Relaxed point defects in Y8AsAlSi2O20 (P1)

Each is one defect in a periodic cell, named by the atoms that it adds and removes. Nearby atoms may have rearranged, and its site needn't be the most stable one. Unless it was free, the lattice is the bulk crystal's, which may come from another functional.

One O vacancy (Al3As3O59Si6Y24), relaxed in r2SCAN:
95
Lattice="-5.007 -2.3822 8.8622 -10.868 6.144 -0.0391 8.5044 -18.48 0.0812" pbc="T T T"
Y 4.312 -11.046 0.329
Y 1.464 -4.878 0.308
Y 7.095 -17.24 0.389
O 0.017 -8.023 0.539
O -2.964 -1.879 0.548
O 2.878 -14.194 0.584
O 3.179 -9.002 0.936
O 0.308 -2.851 0.887
O 5.967 -15.2 0.956
O -4.802 -6.008 1.141
O -7.469 0.086 1.122
O -1.947 -12.149 1.155
Y -1.731 -3.572 1.448
Y 3.979 -16.025 1.497
O 2.315 -11.733 1.522
Y 1.142 -9.808 1.458
O -0.563 -5.556 1.476
O 0.358 -13.725 1.579
O -2.501 -7.576 1.568
O -3.41 0.529 1.568
As 1.977 -13.38 1.743
As -0.886 -7.2 1.697
As -3.951 -1.137 1.777
Al -1.799 -11.389 2.731
Al -4.65 -5.241 2.715
Al -7.455 0.924 2.675
O -9.055 1.669 2.672
O -3.384 -10.612 2.817
O -6.215 -4.415 2.776
O 2.327 -16.392 2.921
O -0.474 -10.259 2.878
O -3.309 -4.149 2.882
Y -1.249 -14.627 3.012
Y -4.121 -8.47 3.006
Y -6.978 -2.283 2.973
O -0.206 -7.486 3.211
O -2.926 -1.407 3.163
O 2.618 -13.641 3.274
O -5.914 -9.56 3.537
O -8.725 -3.368 3.513
O -11.537 2.751 3.491
O -1.711 -12.642 3.949
O -4.648 -6.484 3.946
O -7.415 -0.306 3.914
Y -4.929 -11.661 4.13
Y -10.575 0.712 4.128
Y -7.707 -5.454 4.178
Y -2.506 -3.142 4.717
Y 3.15 -15.486 4.79
Y 0.305 -9.323 4.753
O -5.716 -2.24 4.912
O -0.021 -14.584 4.966
O -2.878 -8.386 4.959
O -1.61 -5.248 5.346
O 4.034 -17.585 5.385
O 1.226 -11.387 5.364
O -10.114 -1.083 5.636
O -4.451 -13.382 5.717
O -7.284 -7.235 5.691
Y -3.52 -6.354 5.842
Y -0.647 -12.55 5.866
Y -6.35 -0.228 5.855
O -4.146 -10.531 5.965
O -1.434 -10.345 6.05
O -6.934 -4.368 5.984
O -4.228 -4.157 6.032
O -9.774 1.784 5.95
O 1.433 -16.509 6.109
Si -2.88 -9.539 6.1
Si -5.668 -3.36 6.088
Si 0.002 -15.697 6.15
Si -9.495 -1.409 7.117
Si -3.793 -13.713 7.175
Si -6.635 -7.563 7.16
O -2.212 -13.381 7.311
O -5.051 -7.236 7.293
O -9.868 -3.011 7.318
O -7.912 -1.112 7.275
Y -11.524 1.152 7.319
O -4.129 -15.321 7.384
Y -5.864 -11.194 7.354
O -6.977 -9.174 7.357
Y -8.668 -4.995 7.369
O -5.582 -2.611 7.529
O 0.095 -14.926 7.58
O -2.791 -8.824 7.569
O -10.664 -5.702 7.942
O -13.499 0.418 7.903
O -7.842 -11.91 7.968
O -10.324 -0.547 8.227
O -4.62 -12.863 8.3
O -7.46 -6.701 8.276
Y -11.87 -3.71 8.387
Y -8.986 -9.867 8.523
Y -14.65 2.488 8.458
